Relaxed point defects in Sc3TaN4 (Cmmm)

Each is one defect in a periodic cell, named by the atoms that it adds and removes. Nearby atoms may have rearranged, and its site needn't be the most stable one. Unless it was free, the lattice is the bulk crystal's, which may come from another functional.

O in place of one N atom (N35OSc27Ta9), relaxed in r2SCAN:
72
Lattice="0 0 9.4131 0 -8.8907 3.1377 9.4765 -4.4454 0" pbc="T T T"
Sc 4.739 -6.666 1.572
Sc 7.885 -6.672 1.566
N 1.501 -4.447 1.59
N 4.768 -4.441 1.561
N 7.886 -4.438 1.55
Sc 1.598 -2.22 1.561
N 6.339 -11.161 3.14
Ta 3.161 -8.891 3.086
Sc 6.302 -8.888 3.137
N 3.143 -6.717 3.138
O 0.003 -6.64 3.142
N 6.317 -6.615 3.139
Sc 9.448 -4.455 3.139
Sc 3.191 -4.439 3.138
Ta 6.322 -4.449 3.114
N 0.008 -2.278 3.143
N 3.164 -2.163 3.14
Ta 0 -4.331 3.182
Sc 4.743 -11.103 4.705
Sc 7.88 -11.118 4.732
N 1.636 -8.885 4.718
N 4.678 -8.888 4.726
N 7.948 -8.892 4.68
Sc 1.604 -6.68 4.729
Sc 4.742 -6.667 4.702
Sc 7.89 -6.66 4.718
N 1.537 -4.448 4.678
N 4.785 -4.445 4.727
N 7.854 -4.442 4.727
Sc 1.595 -2.212 4.724
Ta 6.321 -4.452 6.238
N 6.326 -11.162 6.271
Ta 3.167 -8.897 6.284
Sc 6.354 -8.882 6.277
N 3.157 -6.72 6.27
N 0.007 -6.613 6.263
N 6.313 -6.612 6.276
Ta 0.004 -4.436 6.29
Sc 3.133 -4.439 6.28
N 0.002 -2.272 6.277
N 3.171 -2.17 6.278
Sc 4.749 -11.109 7.845
Sc 7.905 -11.113 7.841
N 1.644 -8.888 7.827
N 4.684 -8.886 7.828
Sc 1.58 -6.673 7.846
Sc 4.737 -6.662 7.85
Sc 7.896 -6.66 7.841
N 4.813 -4.444 7.836
N 7.839 -4.436 7.845
Sc 1.586 -2.224 7.84
Sc 4.742 -2.231 7.848
N 7.927 -8.891 7.861
N 1.554 -4.45 7.857
N 6.33 -11.162 9.418
Sc 0.026 -8.893 9.417
Sc 6.304 -8.883 9.413
N 3.156 -6.712 9.42
N 0 -6.617 9.424
N 6.319 -6.615 9.415
Ta 0.006 -4.434 9.359
Sc 3.166 -4.44 9.412
N 0.002 -2.27 9.412
N 3.165 -2.172 9.413
Sc 0.013 -0.067 9.411
Ta 3.159 -8.896 9.464
Ta 6.321 -4.448 9.475
Sc 7.878 -11.119 10.959
N 1.594 -8.881 10.993
N 4.723 -8.891 10.982
N 7.982 -8.899 11.001
Sc 1.602 -6.661 10.959

One N vacancy (N35Sc27Ta9), relaxed in r2SCAN:
71
Lattice="0 0 9.4131 0 -8.8907 3.1377 9.4765 -4.4454 0" pbc="T T T"
Sc 4.732 -6.676 1.574
Sc 7.91 -6.679 1.57
N 1.524 -4.435 1.58
N 4.766 -4.444 1.56
N 7.877 -4.448 1.565
Sc 1.58 -2.264 1.566
N 6.32 -11.172 3.139
N 9.472 -11.065 3.138
Ta 3.191 -8.89 3.104
Sc 6.294 -8.891 3.149
N 3.159 -6.718 3.135
N 9.474 -6.717 3.138
N 6.318 -6.61 3.137
Sc 3.186 -4.445 3.135
Ta 6.326 -4.444 3.094
N 3.158 -2.173 3.143
Ta 9.466 -8.89 3.154
Sc 9.396 -4.449 3.201
Sc 4.725 -11.101 4.708
Sc 7.905 -11.108 4.708
N 4.706 -8.889 4.711
N 7.95 -8.893 4.695
Sc 4.726 -6.674 4.706
Sc 7.896 -6.681 4.708
Sc 1.581 -6.632 4.707
N 1.538 -4.456 4.692
N 4.797 -4.447 4.729
N 7.838 -4.446 4.727
Sc 1.576 -2.224 4.699
Sc 4.732 -2.22 4.701
N 6.314 -11.175 6.275
N 9.475 -11.062 6.278
Ta 3.186 -8.893 6.3
Sc 6.326 -8.89 6.262
N 3.165 -6.715 6.28
N 6.312 -6.61 6.275
Ta 0.006 -4.448 6.313
Sc 3.127 -4.447 6.285
Ta 6.327 -4.442 6.258
N 0 -2.279 6.278
N 3.161 -2.163 6.275
Sc 7.899 -11.104 7.843
N 1.624 -8.898 7.831
N 4.696 -8.888 7.848
Sc 1.58 -6.681 7.833
Sc 4.733 -6.667 7.84
Sc 7.897 -6.674 7.842
N 1.558 -4.447 7.849
N 4.812 -4.446 7.832
N 7.828 -4.443 7.828
N 7.915 -8.889 7.851
Sc 1.578 -2.212 7.855
Sc 4.735 -2.226 7.851
N 6.317 -11.173 9.413
N 9.475 -11.058 9.412
Sc 0.035 -8.889 9.411
Ta 3.143 -8.892 9.424
Sc 6.319 -8.892 9.413
N 3.159 -6.729 9.412
N 9.472 -6.719 9.41
N 6.321 -6.604 9.415
Ta 0.014 -4.444 9.358
Sc 3.155 -4.445 9.408
Sc 9.406 -4.444 9.352
N 3.161 -2.176 9.408
Ta 6.316 -4.448 9.476
Sc 7.9 -11.1 10.982
N 1.615 -8.884 10.995
N 4.707 -8.895 10.976
N 7.956 -8.891 10.989
Sc 1.575 -6.662 10.99
